Relaxed surfaces of Cu2GeTe3 (Imm2)

Miller indices refer to the conventional cell with roughly a = 4.3 Å, b = 12.6 Å, c = 5.9 Å. A slab's termination, or an adsorbate's site, needn't be the most stable one. Unless it was free, the lattice is the bulk crystal's, which may come from another functional.

A (010) slab (4 Cu, 2 Ge and 6 Te atoms), relaxed in RPBE:
12
Lattice="4.3974 0 0 0 6.0617 0 0 0 25.197" pbc="T T F"
Te 0 1.578 7.075
Cu 2.199 2.704 7.709
Ge 0 0.241 9.345
Te 2.199 4.626 9.389
Cu 2.199 3.121 11.541
Te 0 1.713 11.601
Te 2.199 4.744 13.596
Cu 0 0.09 13.656
Te 0 1.596 15.808
Ge 2.199 3.272 15.852
Cu 0 5.735 17.488
Te 2.199 4.609 18.122

A (010) slab with H added as an adsorbate (8 Cu, 4 Ge, 1 H and 12 Te atoms), relaxed in RPBE with the first 12 atoms held:
25
Lattice="4.3974 6.0617 0 -4.3974 6.0617 0 0 0 25.197" pbc="T T F"
Te 0 1.578 5.825
Te 0 7.64 5.825
Cu -2.199 8.766 6.459
Cu 2.199 8.766 6.459
Ge 0 0.241 8.095
Te -2.199 4.626 8.139
Te 2.199 4.626 8.139
Ge 0 6.303 8.095
Cu -2.199 3.121 10.291
Cu 2.199 3.121 10.291
Te 0 1.713 10.351
Te 0 7.775 10.351
Te -2.199 4.749 12.33
Cu -0.032 0.07 12.39
Te 2.199 4.654 12.4
Cu 0.032 6.131 12.39
Te 0.027 1.595 14.544
Ge -2.199 3.216 14.545
Te -0.027 7.657 14.544
Ge 2.199 3.491 14.895
Cu 0.044 5.916 16.479
Cu -0.044 11.977 16.479
Te -2.199 4.657 16.763
Te 2.199 5.935 17.885
H 2.199 4.348 18.441

A (010) slab with H added as an adsorbate (8 Cu, 4 Ge, 1 H and 12 Te atoms), relaxed in RPBE with the first 12 atoms held:
25
Lattice="4.3974 6.0617 0 -4.3974 6.0617 0 0 0 25.197" pbc="T T F"
Te 0 1.578 5.825
Te 0 7.64 5.825
Cu -2.199 8.766 6.459
Cu 2.199 8.766 6.459
Ge 0 0.241 8.095
Te -2.199 4.626 8.139
Te 2.199 4.626 8.139
Ge 0 6.303 8.095
Cu -2.199 3.121 10.291
Cu 2.199 3.121 10.291
Te 0 1.713 10.351
Te 0 7.775 10.351
Te 2.191 4.765 12.34
Cu 0.015 0.037 12.352
Te -2.198 4.719 12.394
Cu -0.017 6.138 12.403
Te -0.04 1.664 14.445
Ge 2.178 3.235 14.545
Te -0.032 7.632 14.57
Ge -2.272 3.283 14.702
Cu -3.766 6.109 16.207
Cu -0.105 5.793 16.31
H 3.366 5.517 16.542
Te 1.983 4.51 16.999
Te -2.146 4.489 17.139

A (010) slab (8 Cu, 4 Ge and 12 Te atoms), relaxed in RPBE with the first 12 atoms held:
24
Lattice="4.3974 6.0617 0 -4.3974 6.0617 0 0 0 25.197" pbc="T T F"
Te 0 1.578 5.825
Te 0 7.64 5.825
Cu -2.199 8.766 6.459
Cu 2.199 8.766 6.459
Ge 0 0.241 8.095
Te -2.199 4.626 8.139
Te 2.199 4.626 8.139
Ge 0 6.303 8.095
Cu -2.199 3.121 10.291
Cu 2.199 3.121 10.291
Te 0 1.713 10.351
Te 0 7.775 10.351
Te -2.199 4.743 12.347
Te 2.199 4.742 12.346
Cu 0 0.09 12.407
Cu 0 6.152 12.407
Te 0 1.596 14.559
Ge -2.199 3.273 14.604
Ge 2.199 3.271 14.602
Te 0 7.658 14.559
Cu 0 5.737 16.24
Cu 0 11.799 16.24
Te -2.199 4.611 16.873
Te 2.199 4.608 16.871
